Relaxed structures from a DFT study of an adlayer of atomic H on Si-terminated C49-TiSi2(021) (axes a < c < b)

They can include metastable forms and reference structures, such as a clean host or a free molecule. Learned potentials proposed many of the starting structures, and made any amorphous part.

A slab (HSi60Ti30), relaxed in rev-vdW-DF2 with the first 50 atoms held:
91
Lattice="11.7086 0 0 -1.6479 11.592 0 0 0 25" pbc="T T F"
Si 1.822 2.099 6
Si 10.859 4.418 6
Si 8.188 6.736 6
Si 5.517 9.055 6
Si 2.845 11.373 6
Si 8.806 2.053 6.371
Si 6.135 4.371 6.371
Si 3.464 6.689 6.371
Si 0.793 9.008 6.371
Si 9.83 11.326 6.371
Ti 7.108 0.096 7.026
Ti 4.437 2.414 7.026
Ti 1.766 4.732 7.026
Ti -0.906 7.051 7.026
Ti 8.132 9.369 7.026
Ti 11.299 2.226 7.299
Ti 8.627 4.544 7.299
Ti 5.956 6.863 7.299
Ti 3.285 9.181 7.299
Ti 0.614 11.499 7.299
Si 9.6 0.269 7.954
Si 6.929 2.587 7.954
Si 4.258 4.906 7.954
Si 1.586 7.224 7.954
Si -1.085 9.543 7.954
Si 4.876 0.222 8.325
Si 2.205 2.541 8.325
Si -0.466 4.859 8.325
Si 8.571 7.177 8.325
Si 5.9 9.496 8.325
Si 0.732 0.844 9.162
Si 9.77 3.162 9.162
Si 7.098 5.481 9.162
Si 4.427 7.799 9.162
Si 1.756 10.117 9.162
Si 7.717 0.797 9.533
Si 5.045 3.115 9.533
Si 2.374 5.434 9.533
Si -0.297 7.752 9.533
Si 8.74 10.07 9.533
Ti 3.347 1.158 10.188
Ti 0.676 3.477 10.188
Ti 9.713 5.795 10.188
Ti 7.042 8.114 10.188
Ti 4.371 10.432 10.188
Ti 10.209 0.97 10.46
Ti 7.538 3.289 10.46
Ti 4.866 5.607 10.46
Ti 2.195 7.926 10.46
Ti -0.476 10.244 10.46
Si 5.856 1.332 11.125
Si 3.177 3.661 11.119
Si 0.495 5.985 11.125
Si 9.536 8.289 11.136
Si 6.864 10.607 11.136
Si 1.116 1.286 11.491
Si 10.175 3.636 11.513
Si 7.512 5.959 11.515
Si 4.843 8.276 11.515
Si 2.167 10.585 11.513
Si 8.704 1.942 12.325
Si 6.043 4.262 12.325
Si 3.369 6.582 12.325
Si 0.697 8.891 12.325
Si 9.721 11.2 12.328
Si 3.956 1.814 12.78
Si 1.239 4.172 12.78
Si 10.283 6.454 12.814
Si 7.615 8.774 12.81
Si 4.942 11.089 12.814
Ti 11.239 2.174 13.344
Ti 8.569 4.486 13.336
Ti 5.902 6.801 13.338
Ti 3.235 9.115 13.336
Ti 0.571 11.433 13.344
Ti 6.456 2.042 13.61
Ti 3.785 4.362 13.594
Ti 1.113 6.679 13.61
Ti 10.153 8.993 13.614
Ti 7.474 11.317 13.614
Si 2.048 2.36 14.193
Si 4.787 0.121 14.369
Si -0.554 4.757 14.369
Si 8.48 7.078 14.368
Si 5.814 9.392 14.368
Si 8.882 2.144 14.642
Si 6.21 4.457 14.641
Si 3.539 6.776 14.641
Si 0.872 9.095 14.642
Si 9.894 11.4 14.647
H 2.827 3.256 15.212

A slab (HSi60Ti30), relaxed in rev-vdW-DF2 with the first 50 atoms held:
91
Lattice="11.7086 0 0 -1.6479 11.592 0 0 0 25" pbc="T T F"
Si 1.822 2.099 6
Si 10.859 4.418 6
Si 8.188 6.736 6
Si 5.517 9.055 6
Si 2.845 11.373 6
Si 8.806 2.053 6.371
Si 6.135 4.371 6.371
Si 3.464 6.689 6.371
Si 0.793 9.008 6.371
Si 9.83 11.326 6.371
Ti 7.108 0.096 7.026
Ti 4.437 2.414 7.026
Ti 1.766 4.732 7.026
Ti -0.906 7.051 7.026
Ti 8.132 9.369 7.026
Ti 11.299 2.226 7.299
Ti 8.627 4.544 7.299
Ti 5.956 6.863 7.299
Ti 3.285 9.181 7.299
Ti 0.614 11.499 7.299
Si 9.6 0.269 7.954
Si 6.929 2.587 7.954
Si 4.258 4.906 7.954
Si 1.586 7.224 7.954
Si -1.085 9.543 7.954
Si 4.876 0.222 8.325
Si 2.205 2.541 8.325
Si -0.466 4.859 8.325
Si 8.571 7.177 8.325
Si 5.9 9.496 8.325
Si 0.732 0.844 9.162
Si 9.77 3.162 9.162
Si 7.098 5.481 9.162
Si 4.427 7.799 9.162
Si 1.756 10.117 9.162
Si 7.717 0.797 9.533
Si 5.045 3.115 9.533
Si 2.374 5.434 9.533
Si -0.297 7.752 9.533
Si 8.74 10.07 9.533
Ti 3.347 1.158 10.188
Ti 0.676 3.477 10.188
Ti 9.713 5.795 10.188
Ti 7.042 8.114 10.188
Ti 4.371 10.432 10.188
Ti 10.209 0.97 10.46
Ti 7.538 3.289 10.46
Ti 4.866 5.607 10.46
Ti 2.195 7.926 10.46
Ti -0.476 10.244 10.46
Si 5.838 1.339 11.131
Si 3.172 3.653 11.135
Si 0.502 5.975 11.132
Si 9.537 8.291 11.135
Si 6.87 10.605 11.131
Si 1.15 1.316 11.512
Si 10.184 3.639 11.523
Si 7.507 5.96 11.512
Si 4.844 8.276 11.515
Si 2.169 10.597 11.515
Si 8.714 1.946 12.333
Si 6.042 4.259 12.328
Si 3.375 6.582 12.326
Si 0.699 8.904 12.326
Si 9.732 11.218 12.328
Si 3.927 1.821 12.817
Si 1.254 4.143 12.807
Si 10.292 6.461 12.807
Si 7.616 8.781 12.817
Si 4.941 11.09 12.775
Ti 11.272 2.154 13.349
Ti 8.56 4.508 13.349
Ti 5.907 6.804 13.344
Ti 3.236 9.125 13.337
Ti 0.562 11.443 13.344
Ti 6.47 2.029 13.588
Ti 3.786 4.359 13.613
Ti 1.122 6.69 13.607
Ti 10.149 8.998 13.613
Ti 7.464 11.327 13.588
Si 4.805 0.115 14.355
Si 2.12 2.446 14.362
Si -0.527 4.789 14.377
Si 8.489 7.08 14.362
Si 5.803 9.41 14.355
Si 6.203 4.452 14.645
Si 3.548 6.778 14.643
Si 0.868 9.103 14.643
Si 9.901 11.404 14.646
Si 9.03 2.311 14.673
H 7.962 1.082 14.867

A slab (H3Si60Ti30), relaxed in rev-vdW-DF2 with the first 50 atoms held:
93
Lattice="11.7086 0 0 -1.6479 11.592 0 0 0 25" pbc="T T F"
Si 1.822 2.099 6
Si 10.859 4.418 6
Si 8.188 6.736 6
Si 5.517 9.055 6
Si 2.845 11.373 6
Si 8.806 2.053 6.371
Si 6.135 4.371 6.371
Si 3.464 6.689 6.371
Si 0.793 9.008 6.371
Si 9.83 11.326 6.371
Ti 7.108 0.096 7.026
Ti 4.437 2.414 7.026
Ti 1.766 4.732 7.026
Ti -0.906 7.051 7.026
Ti 8.132 9.369 7.026
Ti 11.299 2.226 7.299
Ti 8.627 4.544 7.299
Ti 5.956 6.863 7.299
Ti 3.285 9.181 7.299
Ti 0.614 11.499 7.299
Si 9.6 0.269 7.954
Si 6.929 2.587 7.954
Si 4.258 4.906 7.954
Si 1.586 7.224 7.954
Si -1.085 9.543 7.954
Si 4.876 0.222 8.325
Si 2.205 2.541 8.325
Si -0.466 4.859 8.325
Si 8.571 7.177 8.325
Si 5.9 9.496 8.325
Si 0.732 0.844 9.162
Si 9.77 3.162 9.162
Si 7.098 5.481 9.162
Si 4.427 7.799 9.162
Si 1.756 10.117 9.162
Si 7.717 0.797 9.533
Si 5.045 3.115 9.533
Si 2.374 5.434 9.533
Si -0.297 7.752 9.533
Si 8.74 10.07 9.533
Ti 3.347 1.158 10.188
Ti 0.676 3.477 10.188
Ti 9.713 5.795 10.188
Ti 7.042 8.114 10.188
Ti 4.371 10.432 10.188
Ti 10.209 0.97 10.46
Ti 7.538 3.289 10.46
Ti 4.866 5.607 10.46
Ti 2.195 7.926 10.46
Ti -0.476 10.244 10.46
Si 5.856 1.335 11.11
Si 3.168 3.667 11.11
Si 0.504 5.977 11.114
Si 9.537 8.291 11.12
Si 6.87 10.614 11.114
Si 1.105 1.278 11.489
Si 10.168 3.623 11.509
Si 7.478 5.918 11.49
Si 4.828 8.258 11.509
Si 2.133 10.548 11.489
Si 8.699 1.928 12.323
Si 6.021 4.24 12.324
Si 3.355 6.565 12.322
Si 0.678 8.867 12.324
Si 9.707 11.192 12.324
Si 3.938 1.839 12.751
Si 1.225 4.157 12.778
Si 10.309 6.438 12.777
Si 7.595 8.794 12.778
Si 4.967 11.071 12.778
Ti 11.228 2.161 13.342
Ti 8.568 4.468 13.344
Ti 5.889 6.793 13.344
Ti 3.231 9.102 13.342
Ti 0.553 11.43 13.349
Ti 6.448 2.025 13.592
Ti 3.768 4.351 13.592
Ti 1.105 6.663 13.606
Ti 10.139 8.983 13.596
Ti 7.464 11.306 13.605
Si 4.709 0.027 14.198
Si 2.035 2.347 14.199
Si 8.402 6.982 14.195
Si -0.569 4.745 14.37
Si 5.801 9.38 14.37
Si 8.876 2.131 14.643
Si 6.188 4.431 14.643
Si 3.533 6.769 14.642
Si 0.852 9.073 14.644
Si 9.885 11.393 14.644
H 5.489 0.922 15.219
H 2.814 3.247 15.217
H 9.179 7.878 15.217

A slab (H3Si60Ti30), relaxed in rev-vdW-DF2 with the first 50 atoms held:
93
Lattice="11.7086 0 0 -1.6479 11.592 0 0 0 25" pbc="T T F"
Si 1.822 2.099 6
Si 10.859 4.418 6
Si 8.188 6.736 6
Si 5.517 9.055 6
Si 2.845 11.373 6
Si 8.806 2.053 6.371
Si 6.135 4.371 6.371
Si 3.464 6.689 6.371
Si 0.793 9.008 6.371
Si 9.83 11.326 6.371
Ti 7.108 0.096 7.026
Ti 4.437 2.414 7.026
Ti 1.766 4.732 7.026
Ti -0.906 7.051 7.026
Ti 8.132 9.369 7.026
Ti 11.299 2.226 7.299
Ti 8.627 4.544 7.299
Ti 5.956 6.863 7.299
Ti 3.285 9.181 7.299
Ti 0.614 11.499 7.299
Si 9.6 0.269 7.954
Si 6.929 2.587 7.954
Si 4.258 4.906 7.954
Si 1.586 7.224 7.954
Si -1.085 9.543 7.954
Si 4.876 0.222 8.325
Si 2.205 2.541 8.325
Si -0.466 4.859 8.325
Si 8.571 7.177 8.325
Si 5.9 9.496 8.325
Si 0.732 0.844 9.162
Si 9.77 3.162 9.162
Si 7.098 5.481 9.162
Si 4.427 7.799 9.162
Si 1.756 10.117 9.162
Si 7.717 0.797 9.533
Si 5.045 3.115 9.533
Si 2.374 5.434 9.533
Si -0.297 7.752 9.533
Si 8.74 10.07 9.533
Ti 3.347 1.158 10.188
Ti 0.676 3.477 10.188
Ti 9.713 5.795 10.188
Ti 7.042 8.114 10.188
Ti 4.371 10.432 10.188
Ti 10.209 0.97 10.46
Ti 7.538 3.289 10.46
Ti 4.866 5.607 10.46
Ti 2.195 7.926 10.46
Ti -0.476 10.244 10.46
Si 5.853 1.348 11.101
Si 3.169 3.667 11.111
Si 0.49 5.977 11.124
Si 9.544 8.282 11.124
Si 6.879 10.608 11.111
Si 1.102 1.279 11.489
Si 10.17 3.63 11.511
Si 7.505 5.943 11.511
Si 4.805 8.226 11.489
Si 2.125 10.543 11.488
Si 8.698 1.934 12.322
Si 6.033 4.247 12.322
Si 3.348 6.548 12.325
Si 0.667 8.863 12.324
Si 9.707 11.191 12.325
Si 3.933 1.838 12.751
Si 1.224 4.159 12.775
Si 10.271 6.438 12.807
Si 7.64 8.752 12.775
Si 4.961 11.108 12.751
Ti 11.222 2.164 13.345
Ti 8.559 4.465 13.336
Ti 5.906 6.778 13.345
Ti 3.227 9.105 13.349
Ti 0.546 11.432 13.349
Ti 6.443 2.028 13.59
Ti 3.775 4.342 13.594
Ti 1.099 6.662 13.61
Ti 10.136 8.981 13.61
Ti 7.463 11.303 13.594
Si 4.706 0.026 14.201
Si 2.03 2.349 14.198
Si 5.735 9.296 14.198
Si -0.57 4.741 14.368
Si 8.468 7.059 14.368
Si 8.869 2.128 14.641
Si 6.201 4.444 14.641
Si 3.519 6.751 14.646
Si 0.85 9.074 14.646
Si 9.884 11.39 14.646
H 5.486 0.926 15.216
H 2.812 3.239 15.219
H 6.507 10.196 15.218

A slab (H3Si60Ti30), relaxed in rev-vdW-DF2 with the first 50 atoms held:
93
Lattice="11.7086 0 0 -1.6479 11.592 0 0 0 25" pbc="T T F"
Si 1.822 2.099 6
Si 10.859 4.418 6
Si 8.188 6.736 6
Si 5.517 9.055 6
Si 2.845 11.373 6
Si 8.806 2.053 6.371
Si 6.135 4.371 6.371
Si 3.464 6.689 6.371
Si 0.793 9.008 6.371
Si 9.83 11.326 6.371
Ti 7.108 0.096 7.026
Ti 4.437 2.414 7.026
Ti 1.766 4.732 7.026
Ti -0.906 7.051 7.026
Ti 8.132 9.369 7.026
Ti 11.299 2.226 7.299
Ti 8.627 4.544 7.299
Ti 5.956 6.863 7.299
Ti 3.285 9.181 7.299
Ti 0.614 11.499 7.299
Si 9.6 0.269 7.954
Si 6.929 2.587 7.954
Si 4.258 4.906 7.954
Si 1.586 7.224 7.954
Si -1.085 9.543 7.954
Si 4.876 0.222 8.325
Si 2.205 2.541 8.325
Si -0.466 4.859 8.325
Si 8.571 7.177 8.325
Si 5.9 9.496 8.325
Si 0.732 0.844 9.162
Si 9.77 3.162 9.162
Si 7.098 5.481 9.162
Si 4.427 7.799 9.162
Si 1.756 10.117 9.162
Si 7.717 0.797 9.533
Si 5.045 3.115 9.533
Si 2.374 5.434 9.533
Si -0.297 7.752 9.533
Si 8.74 10.07 9.533
Ti 3.347 1.158 10.188
Ti 0.676 3.477 10.188
Ti 9.713 5.795 10.188
Ti 7.042 8.114 10.188
Ti 4.371 10.432 10.188
Ti 10.209 0.97 10.46
Ti 7.538 3.289 10.46
Ti 4.866 5.607 10.46
Ti 2.195 7.926 10.46
Ti -0.476 10.244 10.46
Si 5.848 1.33 11.119
Si 3.174 3.656 11.12
Si 0.507 5.981 11.112
Si 9.539 8.294 11.12
Si 6.86 10.614 11.12
Si 1.119 1.278 11.489
Si 10.169 3.622 11.517
Si 7.474 5.924 11.489
Si 4.833 8.268 11.512
Si 2.163 10.585 11.512
Si 8.701 1.931 12.333
Si 6.024 4.237 12.327
Si 3.361 6.575 12.322
Si 0.694 8.89 12.323
Si 9.713 11.197 12.327
Si 3.952 1.805 12.782
Si 1.237 4.164 12.779
Si 10.314 6.447 12.779
Si 7.597 8.803 12.782
Si 4.928 11.075 12.781
Ti 11.258 2.15 13.35
Ti 8.558 4.493 13.35
Ti 3.225 9.112 13.334
Ti 5.889 6.802 13.352
Ti 0.563 11.425 13.352
Ti 6.461 2.014 13.582
Ti 3.775 4.352 13.594
Ti 1.113 6.678 13.598
Ti 10.143 8.987 13.594
Ti 7.452 11.316 13.582
Si 2.049 2.352 14.199
Si 8.407 6.996 14.199
Si 4.79 0.105 14.36
Si -0.539 4.776 14.378
Si 5.796 9.394 14.36
Si 6.184 4.427 14.648
Si 3.536 6.769 14.641
Si 0.862 9.09 14.641
Si 9.878 11.382 14.647
Si 9.024 2.304 14.681
H 7.951 1.07 14.857
H 2.823 3.256 15.215
H 9.191 7.89 15.216

A slab (H3Si60Ti30), relaxed in rev-vdW-DF2 with the first 50 atoms held:
93
Lattice="11.7086 0 0 -1.6479 11.592 0 0 0 25" pbc="T T F"
Si 1.822 2.099 6
Si 10.859 4.418 6
Si 8.188 6.736 6
Si 5.517 9.055 6
Si 2.845 11.373 6
Si 8.806 2.053 6.371
Si 6.135 4.371 6.371
Si 3.464 6.689 6.371
Si 0.793 9.008 6.371
Si 9.83 11.326 6.371
Ti 7.108 0.096 7.026
Ti 4.437 2.414 7.026
Ti 1.766 4.732 7.026
Ti -0.906 7.051 7.026
Ti 8.132 9.369 7.026
Ti 11.299 2.226 7.299
Ti 8.627 4.544 7.299
Ti 5.956 6.863 7.299
Ti 3.285 9.181 7.299
Ti 0.614 11.499 7.299
Si 9.6 0.269 7.954
Si 6.929 2.587 7.954
Si 4.258 4.906 7.954
Si 1.586 7.224 7.954
Si -1.085 9.543 7.954
Si 4.876 0.222 8.325
Si 2.205 2.541 8.325
Si -0.466 4.859 8.325
Si 8.571 7.177 8.325
Si 5.9 9.496 8.325
Si 0.732 0.844 9.162
Si 9.77 3.162 9.162
Si 7.098 5.481 9.162
Si 4.427 7.799 9.162
Si 1.756 10.117 9.162
Si 7.717 0.797 9.533
Si 5.045 3.115 9.533
Si 2.374 5.434 9.533
Si -0.297 7.752 9.533
Si 8.74 10.07 9.533
Ti 3.347 1.158 10.188
Ti 0.676 3.477 10.188
Ti 9.713 5.795 10.188
Ti 7.042 8.114 10.188
Ti 4.371 10.432 10.188
Ti 10.209 0.97 10.46
Ti 7.538 3.289 10.46
Ti 4.866 5.607 10.46
Ti 2.195 7.926 10.46
Ti -0.476 10.244 10.46
Si 5.847 1.33 11.119
Si 3.188 3.654 11.109
Si 0.501 5.989 11.108
Si 9.527 8.3 11.124
Si 6.863 10.599 11.13
Si 1.115 1.269 11.489
Si 10.138 3.592 11.492
Si 7.494 5.953 11.51
Si 4.84 8.272 11.514
Si 2.163 10.582 11.512
Si 8.685 1.92 12.336
Si 6.03 4.25 12.325
Si 3.369 6.577 12.323
Si 0.693 8.889 12.324
Si 9.71 11.185 12.328
Si 1.276 4.16 12.747
Si 3.95 1.8 12.784
Si 10.266 6.488 12.774
Si 7.602 8.766 12.815
Si 4.931 11.076 12.776
Ti 5.891 6.793 13.346
Ti 3.229 9.108 13.338
Ti 11.259 2.151 13.356
Ti 8.544 4.505 13.354
Ti 0.565 11.419 13.353
Ti 6.453 2.02 13.585
Ti 3.776 4.348 13.588
Ti 1.11 6.675 13.582
Ti 10.14 8.982 13.608
Ti 7.452 11.312 13.587
Si 2.046 2.349 14.203
Si -0.618 4.689 14.187
Si 4.792 0.1 14.359
Si 8.474 7.068 14.369
Si 5.793 9.396 14.359
Si 6.191 4.445 14.645
Si 3.533 6.765 14.64
Si 0.86 9.086 14.642
Si 9.882 11.38 14.649
Si 9.014 2.291 14.686
H 7.942 1.06 14.861
H 2.825 3.257 15.214
H 0.145 5.561 15.231

A slab (H5Si60Ti30), relaxed in rev-vdW-DF2 with the first 50 atoms held:
95
Lattice="11.7086 0 0 -1.6479 11.592 0 0 0 25" pbc="T T F"
Si 1.822 2.099 6
Si 10.859 4.418 6
Si 8.188 6.736 6
Si 5.517 9.055 6
Si 2.845 11.373 6
Si 8.806 2.053 6.371
Si 6.135 4.371 6.371
Si 3.464 6.689 6.371
Si 0.793 9.008 6.371
Si 9.83 11.326 6.371
Ti 7.108 0.096 7.026
Ti 4.437 2.414 7.026
Ti 1.766 4.732 7.026
Ti -0.906 7.051 7.026
Ti 8.132 9.369 7.026
Ti 11.299 2.226 7.299
Ti 8.627 4.544 7.299
Ti 5.956 6.863 7.299
Ti 3.285 9.181 7.299
Ti 0.614 11.499 7.299
Si 9.6 0.269 7.954
Si 6.929 2.587 7.954
Si 4.258 4.906 7.954
Si 1.586 7.224 7.954
Si -1.085 9.543 7.954
Si 4.876 0.222 8.325
Si 2.205 2.541 8.325
Si -0.466 4.859 8.325
Si 8.571 7.177 8.325
Si 5.9 9.496 8.325
Si 0.732 0.844 9.162
Si 9.77 3.162 9.162
Si 7.098 5.481 9.162
Si 4.427 7.799 9.162
Si 1.756 10.117 9.162
Si 7.717 0.797 9.533
Si 5.045 3.115 9.533
Si 2.374 5.434 9.533
Si -0.297 7.752 9.533
Si 8.74 10.07 9.533
Ti 3.347 1.158 10.188
Ti 0.676 3.477 10.188
Ti 9.713 5.795 10.188
Ti 7.042 8.114 10.188
Ti 4.371 10.432 10.188
Ti 10.209 0.97 10.46
Ti 7.538 3.289 10.46
Ti 4.866 5.607 10.46
Ti 2.195 7.926 10.46
Ti -0.476 10.244 10.46
Si 5.847 1.341 11.102
Si 3.176 3.659 11.102
Si 0.505 5.978 11.102
Si 9.542 8.296 11.102
Si 6.871 10.615 11.102
Si 1.099 1.267 11.485
Si 10.137 3.585 11.485
Si 7.466 5.904 11.485
Si 4.794 8.222 11.485
Si 2.123 10.54 11.485
Si 8.678 1.905 12.321
Si 6.007 4.223 12.321
Si 3.336 6.542 12.321
Si 0.664 8.86 12.321
Si 9.702 11.178 12.321
Si 3.926 1.826 12.748
Si 1.256 4.145 12.749
Si 10.292 6.463 12.748
Si 7.621 8.782 12.748
Si 4.95 11.1 12.748
Ti 11.229 2.145 13.345
Ti 8.557 4.463 13.344
Ti 5.886 6.782 13.345
Ti 3.214 9.1 13.345
Ti 0.543 11.418 13.344
Ti 6.435 2.018 13.587
Ti 3.764 4.337 13.587
Ti 1.092 6.655 13.587
Ti 10.13 8.973 13.587
Ti 7.459 11.292 13.587
Si 4.695 0.014 14.199
Si 2.024 2.332 14.199
Si -0.648 4.651 14.199
Si 8.39 6.969 14.199
Si 5.719 9.288 14.199
Si 8.856 2.11 14.645
Si 6.185 4.428 14.645
Si 3.514 6.746 14.645
Si 0.842 9.065 14.645
Si 9.88 11.383 14.645
H 5.476 0.913 15.216
H 2.805 3.232 15.216
H 0.134 5.551 15.216
H 9.171 7.868 15.216
H 6.5 10.188 15.216

A slab (H5Si60Ti30), relaxed in rev-vdW-DF2 with the first 50 atoms held:
95
Lattice="11.7086 0 0 -1.6479 11.592 0 0 0 25" pbc="T T F"
Si 1.822 2.099 6
Si 10.859 4.418 6
Si 8.188 6.736 6
Si 5.517 9.055 6
Si 2.845 11.373 6
Si 8.806 2.053 6.371
Si 6.135 4.371 6.371
Si 3.464 6.689 6.371
Si 0.793 9.008 6.371
Si 9.83 11.326 6.371
Ti 7.108 0.096 7.026
Ti 4.437 2.414 7.026
Ti 1.766 4.732 7.026
Ti -0.906 7.051 7.026
Ti 8.132 9.369 7.026
Ti 11.299 2.226 7.299
Ti 8.627 4.544 7.299
Ti 5.956 6.863 7.299
Ti 3.285 9.181 7.299
Ti 0.614 11.499 7.299
Si 9.6 0.269 7.954
Si 6.929 2.587 7.954
Si 4.258 4.906 7.954
Si 1.586 7.224 7.954
Si -1.085 9.543 7.954
Si 4.876 0.222 8.325
Si 2.205 2.541 8.325
Si -0.466 4.859 8.325
Si 8.571 7.177 8.325
Si 5.9 9.496 8.325
Si 0.732 0.844 9.162
Si 9.77 3.162 9.162
Si 7.098 5.481 9.162
Si 4.427 7.799 9.162
Si 1.756 10.117 9.162
Si 7.717 0.797 9.533
Si 5.045 3.115 9.533
Si 2.374 5.434 9.533
Si -0.297 7.752 9.533
Si 8.74 10.07 9.533
Ti 3.347 1.158 10.188
Ti 0.676 3.477 10.188
Ti 9.713 5.795 10.188
Ti 7.042 8.114 10.188
Ti 4.371 10.432 10.188
Ti 10.209 0.97 10.46
Ti 7.538 3.289 10.46
Ti 4.866 5.607 10.46
Ti 2.195 7.926 10.46
Ti -0.476 10.244 10.46
Si 5.845 1.331 11.114
Si 3.175 3.657 11.102
Si 0.507 5.982 11.103
Si 9.547 8.299 11.102
Si 6.853 10.62 11.117
Si 1.109 1.274 11.489
Si 10.138 3.585 11.488
Si 7.469 5.906 11.484
Si 4.796 8.237 11.493
Si 2.157 10.575 11.512
Si 8.681 1.903 12.324
Si 6.013 4.226 12.327
Si 3.345 6.561 12.329
Si 0.694 8.883 12.33
Si 9.715 11.188 12.332
Si 3.932 1.823 12.739
Si 7.657 8.794 12.716
Si 1.263 4.151 12.75
Si 10.301 6.468 12.756
Si 4.932 11.117 12.752
Ti 5.899 6.798 13.343
Ti 0.565 11.424 13.348
Ti 11.238 2.147 13.353
Ti 8.562 4.472 13.35
Ti 3.239 9.137 13.401
Ti 6.438 2.028 13.612
Ti 3.772 4.345 13.58
Ti 1.108 6.67 13.59
Ti 10.153 8.983 13.589
Ti 7.456 11.289 13.608
Si 2.037 2.337 14.199
Si -0.639 4.654 14.203
Si 8.393 6.99 14.202
Si 5.712 9.238 14.242
Si 4.724 0.166 14.338
Si 8.859 2.114 14.644
Si 6.191 4.439 14.649
Si 3.556 6.733 14.653
Si 0.86 9.086 14.655
Si 9.879 11.388 14.655
H 4.239 9.594 14.971
H 2.826 3.24 15.206
H 0.146 5.552 15.218
H 9.173 7.903 15.209
H 6.523 10.149 15.224

A slab (H5Si60Ti30), relaxed in rev-vdW-DF2 with the first 50 atoms held:
95
Lattice="11.7086 0 0 -1.6479 11.592 0 0 0 25" pbc="T T F"
Si 1.822 2.099 6
Si 10.859 4.418 6
Si 8.188 6.736 6
Si 5.517 9.055 6
Si 2.845 11.373 6
Si 8.806 2.053 6.371
Si 6.135 4.371 6.371
Si 3.464 6.689 6.371
Si 0.793 9.008 6.371
Si 9.83 11.326 6.371
Ti 7.108 0.096 7.026
Ti 4.437 2.414 7.026
Ti 1.766 4.732 7.026
Ti -0.906 7.051 7.026
Ti 8.132 9.369 7.026
Ti 11.299 2.226 7.299
Ti 8.627 4.544 7.299
Ti 5.956 6.863 7.299
Ti 3.285 9.181 7.299
Ti 0.614 11.499 7.299
Si 9.6 0.269 7.954
Si 6.929 2.587 7.954
Si 4.258 4.906 7.954
Si 1.586 7.224 7.954
Si -1.085 9.543 7.954
Si 4.876 0.222 8.325
Si 2.205 2.541 8.325
Si -0.466 4.859 8.325
Si 8.571 7.177 8.325
Si 5.9 9.496 8.325
Si 0.732 0.844 9.162
Si 9.77 3.162 9.162
Si 7.098 5.481 9.162
Si 4.427 7.799 9.162
Si 1.756 10.117 9.162
Si 7.717 0.797 9.533
Si 5.045 3.115 9.533
Si 2.374 5.434 9.533
Si -0.297 7.752 9.533
Si 8.74 10.07 9.533
Ti 3.347 1.158 10.188
Ti 0.676 3.477 10.188
Ti 9.713 5.795 10.188
Ti 7.042 8.114 10.188
Ti 4.371 10.432 10.188
Ti 10.209 0.97 10.46
Ti 7.538 3.289 10.46
Ti 4.866 5.607 10.46
Ti 2.195 7.926 10.46
Ti -0.476 10.244 10.46
Si 5.856 1.333 11.108
Si 3.179 3.662 11.103
Si 0.507 5.98 11.102
Si 9.531 8.3 11.113
Si 6.87 10.613 11.112
Si 1.105 1.266 11.485
Si 10.142 3.593 11.493
Si 7.466 5.916 11.486
Si 4.827 8.256 11.511
Si 2.129 10.547 11.489
Si 6.01 4.228 12.32
Si 3.352 6.558 12.322
Si 0.671 8.862 12.324
Si 9.698 11.179 12.32
Si 8.7 1.931 12.371
Si 1.256 4.15 12.749
Si 10.296 6.466 12.749
Si 3.932 1.825 12.757
Si 7.582 8.788 12.787
Si 4.959 11.061 12.768
Ti 11.255 2.147 13.317
Ti 8.551 4.49 13.319
Ti 5.879 6.781 13.348
Ti 3.219 9.093 13.334
Ti 0.541 11.416 13.354
Ti 6.457 2.001 13.583
Ti 3.772 4.34 13.592
Ti 1.097 6.653 13.597
Ti 10.126 8.982 13.595
Ti 7.444 11.311 13.591
Si 4.704 0.015 14.191
Si 2.032 2.336 14.192
Si 11.048 4.636 14.215
Si 8.393 6.977 14.191
Si 5.79 9.376 14.369
Si 6.205 4.396 14.642
Si 3.525 6.761 14.641
Si 0.839 9.061 14.644
Si 9.844 11.406 14.645
Si 8.785 2.04 14.797
H 5.512 0.896 15.205
H 2.803 3.24 15.215
H 0.154 5.573 15.187
H 9.175 7.864 15.218
H 9.215 2.537 16.156
